Relaxed structures: I-42d CuGaS2(110) on C2221 BaNb2O6(010)

2 cells of CuGaS2(110) on 1 of BaNb2O6(010), with [1-10] along [100]; the film is strained by +3.3% and −1.6% in the plane and +0.0% along its normal. The learned potential PET-MAD placed the film on the substrate, for up to three pairs of terminations. DFT then relaxed up to 6 Å on each side of the interface, with the rest of the substrate held and the rest of the film rigid, and the same atoms of each slab alone.

The interface (12 Ba, 24 Cu, 24 Ga, 24 Nb, 72 O and 48 S atoms), relaxed in r2SCAN+rVV10:
204
Lattice="7.7481 0 0 0 10.291 0 0 0 56" pbc="T T F"
O 5.612 9.771 7.448
O 2.145 5.665 7.456
O 6.029 2.461 8.615
O 1.72 2.679 8.619
Ba 3.873 7.713 8.625
O 0.125 0.293 8.857
Nb 5.693 0.52 8.87
Nb 2.049 4.622 8.876
O 7.624 4.846 8.856
O 3.744 0.775 8.981
O 4.002 4.357 8.998
Ba 0.001 7.717 9.318
Nb 1.81 0.953 9.373
Nb 5.935 4.185 9.374
O 5.578 6.231 10.02
O 2.163 6.31 10.009
O 5.583 9.124 10.006
O 2.17 9.202 10.021
O 5.97 1.124 11.133
O 1.778 4.018 11.137
O 1.719 1.225 11.193
O 6.029 3.915 11.193
O 7.736 6.285 11.714
O 0.013 9.147 11.717
Nb 2.041 5.707 11.89
Nb 5.865 6.056 11.94
Nb 1.888 9.38 11.942
Nb 5.713 9.727 11.888
O 3.888 5.453 12.188
O 3.862 9.976 12.187
Ba 3.875 2.573 12.281
O 2.237 7.697 12.682
O 5.515 7.737 12.684
Ba 0.002 2.572 12.771
O 1.502 0 13.657
O 6.291 0 13.657
O 1.457 5.146 13.657
O 6.247 5.146 13.657
Ba 0 7.718 14.543
O 2.228 2.57 14.626
O 5.52 2.576 14.626
O 3.87 0.347 15.115
O 3.878 4.798 15.115
Ba 3.874 7.718 15.225
Nb 5.663 0.748 15.35
Nb 1.812 0.793 15.406
Nb 2.086 4.397 15.35
Nb 5.936 4.353 15.406
O 0.008 1.198 15.612
O 7.74 3.948 15.612
O 1.688 6.265 16.115
O 6.064 6.263 16.144
O 1.685 9.174 16.144
O 6.06 9.172 16.115
O 2.186 1.119 17.318
O 5.559 1.117 17.289
O 2.19 4.028 17.289
O 5.562 4.026 17.318
O 3.866 6.343 17.82
O 3.882 9.093 17.82
Nb 2.062 5.938 18.027
Nb 5.686 9.498 18.027
Nb 5.96 5.894 18.082
Nb 1.788 9.543 18.082
Ba 0 2.573 18.208
O 0.004 5.493 18.318
O 7.744 9.944 18.318
O 1.646 7.715 18.807
O 6.102 7.721 18.807
Ba 3.874 2.573 18.89
O 2.417 0 19.776
O 5.376 0 19.776
O 2.373 5.146 19.776
O 5.331 5.146 19.776
Ba 3.881 7.695 20.637
O 6.117 2.537 20.744
O 1.635 2.593 20.771
O 0.006 4.804 21.235
Ba 0.006 7.729 21.206
O 0.002 0.326 21.255
Nb 5.978 4.28 21.435
Nb 1.784 0.847 21.454
Nb 5.675 0.624 21.578
Nb 2.072 4.504 21.591
O 3.881 1.153 21.724
O 3.871 3.997 21.718
O 5.59 6.322 22.207
O 2.209 9.088 22.202
O 2.098 6.249 22.324
O 5.62 9.158 22.264
O 1.719 1.084 23.392
O 6.04 4.016 23.367
O 6.032 1.115 23.494
O 1.704 3.987 23.49
Nb 5.643 5.992 24.027
Nb 2.124 9.383 24.027
Ba 3.871 2.558 24.198
O 0.115 9.419 24.242
O 7.631 5.896 24.411
O 3.963 5.394 24.488
Nb 1.779 5.757 24.498
Nb 5.974 9.632 24.457
O 3.807 10.004 24.514
O 5.556 7.761 24.649
O 2.233 7.623 24.665
Ba 7.726 2.54 24.812
O 6.069 0.03 26.139
O 1.859 4.968 26.13
S 4.121 2.869 27.376
S 0.273 8.015 27.383
S 4.188 8.076 27.602
S 0.317 2.928 27.797
Ga 2.303 4.141 27.777
Ga 6.191 9.231 27.751
Cu 5.968 3.825 28.099
Cu 2.128 8.969 28.064
Cu 4.252 1.738 29.382
Cu 0.386 6.917 29.363
S 2.314 0.4 29.515
S 6.123 0.377 29.53
S 2.285 5.562 29.524
S 6.183 5.57 29.504
Ga 4.227 6.812 29.468
Ga 0.332 1.549 29.612
S 0.354 2.964 31.41
S 4.245 2.958 31.358
Cu 2.303 4.202 31.377
Ga 6.171 4.229 31.376
S 0.375 8.097 31.364
S 4.232 8.084 31.386
Ga 2.315 9.349 31.388
Cu 6.172 9.327 31.392
S 2.304 0.386 33.254
S 6.167 0.382 33.254
Cu 0.36 1.639 33.255
Ga 4.237 1.645 33.255
S 2.293 5.527 33.254
S 6.178 5.532 33.254
Ga 0.363 6.79 33.255
Cu 4.234 6.785 33.255
S 0.367 2.957 35.131
S 4.23 2.956 35.132
Ga 2.299 4.217 35.132
Cu 6.171 4.213 35.127
S 0.356 8.101 35.132
S 4.241 8.103 35.131
Cu 2.297 9.358 35.127
Ga 6.173 9.363 35.132
S 2.293 0.382 37.005
S 6.178 0.386 37.006
Ga 0.363 1.645 37.007
Cu 4.234 1.639 37.007
S 2.304 5.532 37.006
S 6.167 5.527 37.005
Cu 0.36 6.785 37.007
Ga 4.237 6.79 37.007
S 0.356 2.956 38.884
S 4.241 2.957 38.883
Cu 2.297 4.213 38.879
Ga 6.173 4.217 38.884
S 0.367 8.103 38.883
S 4.23 8.101 38.884
Ga 2.299 9.363 38.884
Cu 6.171 9.358 38.879
S 2.304 0.386 40.757
S 6.167 0.382 40.757
Cu 0.36 1.639 40.758
Ga 4.237 1.645 40.758
S 2.293 5.527 40.757
S 6.178 5.532 40.757
Ga 0.363 6.79 40.758
Cu 4.234 6.785 40.758
S 0.367 2.957 42.635
S 4.23 2.956 42.635
Ga 2.299 4.217 42.635
Cu 6.171 4.213 42.63
S 0.356 8.101 42.635
S 4.241 8.103 42.635
Cu 2.297 9.358 42.63
Ga 6.173 9.363 42.635
S 2.288 0.368 44.503
S 6.186 0.396 44.514
Cu 4.224 1.625 44.524
Ga 0.378 1.654 44.51
S 2.312 5.542 44.514
S 6.162 5.514 44.503
Cu 0.35 6.77 44.524
Ga 4.252 6.8 44.51
S 0.37 2.997 46.361
S 4.17 2.992 46.385
Ga 6.134 4.176 46.389
S 0.296 8.137 46.385
S 4.244 8.142 46.361
Ga 2.26 9.322 46.389
Cu 2.239 4.443 46.543
Cu 6.114 9.588 46.543
Ga 4.362 1.205 47.753
Cu 0.294 1.251 47.762
Ga 0.488 6.351 47.753
Cu 4.168 6.397 47.762
S 2.333 0.32 48.254
S 6.207 5.466 48.254
S 6.182 0.335 48.566
S 2.308 5.48 48.566

The strained slab of I-42d CuGaS2(110) alone (24 Cu, 24 Ga and 48 S atoms), relaxed in r2SCAN+rVV10:
96
Lattice="7.7481 0 0 0 10.291 0 0 0 34.56" pbc="T T F"
S 4.235 2.885 6.667
S 0.361 8.03 6.667
S 0.369 2.883 6.958
S 4.243 8.028 6.958
Cu 6.082 3.814 7.444
Cu 2.207 8.96 7.444
Ga 2.405 3.765 7.46
Ga 6.279 8.91 7.46
Cu 4.163 1.809 8.671
Cu 0.288 6.955 8.671
S 6.091 0.4 8.841
Ga 0.308 1.591 8.826
S 2.216 5.545 8.841
Ga 4.181 6.736 8.826
S 2.288 0.401 8.868
S 6.162 5.546 8.868
S 0.333 2.918 10.717
S 4.231 2.944 10.706
Cu 2.265 4.183 10.7
Ga 6.17 4.198 10.722
S 0.357 8.09 10.706
S 4.207 8.063 10.717
Ga 2.296 9.344 10.722
Cu 6.139 9.328 10.7
S 2.285 0.364 12.589
S 6.148 0.36 12.589
Cu 0.341 1.617 12.59
Ga 4.218 1.623 12.591
S 2.274 5.505 12.589
S 6.159 5.51 12.589
Ga 0.344 6.768 12.591
Cu 4.215 6.763 12.59
S 0.349 2.935 14.467
S 4.211 2.934 14.467
Ga 2.28 4.195 14.467
Cu 6.152 4.191 14.462
S 0.337 8.079 14.467
S 4.223 8.081 14.467
Cu 2.278 9.336 14.462
Ga 6.154 9.341 14.467
S 2.274 0.36 16.341
S 6.159 0.364 16.341
Ga 0.344 1.623 16.342
Cu 4.215 1.617 16.342
S 2.285 5.51 16.341
S 6.148 5.505 16.341
Cu 0.341 6.763 16.342
Ga 4.218 6.768 16.342
S 0.337 2.934 18.219
S 4.223 2.935 18.218
Cu 2.278 4.191 18.214
Ga 6.154 4.195 18.219
S 0.349 8.081 18.218
S 4.211 8.079 18.219
Ga 2.28 9.341 18.219
Cu 6.152 9.336 18.214
S 2.285 0.364 20.093
S 6.148 0.36 20.092
Cu 0.341 1.617 20.094
Ga 4.218 1.623 20.094
S 2.274 5.505 20.092
S 6.159 5.51 20.093
Ga 0.344 6.768 20.094
Cu 4.215 6.763 20.094
S 0.349 2.935 21.97
S 4.211 2.934 21.971
Ga 2.28 4.195 21.971
Cu 6.152 4.191 21.966
S 0.337 8.079 21.971
S 4.223 8.081 21.97
Cu 2.278 9.336 21.966
Ga 6.154 9.341 21.971
S 2.269 0.346 23.838
S 6.168 0.374 23.849
Ga 0.359 1.632 23.846
S 2.294 5.519 23.849
S 6.143 5.492 23.838
Ga 4.233 6.777 23.846
Cu 4.205 1.603 23.859
Cu 0.331 6.748 23.859
S 0.351 2.975 25.696
S 4.152 2.97 25.721
Ga 6.115 4.154 25.724
S 0.278 8.115 25.721
S 4.225 8.12 25.696
Ga 2.241 9.3 25.724
Cu 2.221 4.421 25.879
Cu 6.095 9.566 25.879
Cu 0.275 1.229 27.098
Ga 4.343 1.183 27.089
Ga 0.469 6.329 27.089
Cu 4.149 6.375 27.098
S 2.315 0.298 27.59
S 6.189 5.444 27.59
S 6.163 0.313 27.901
S 2.289 5.458 27.901
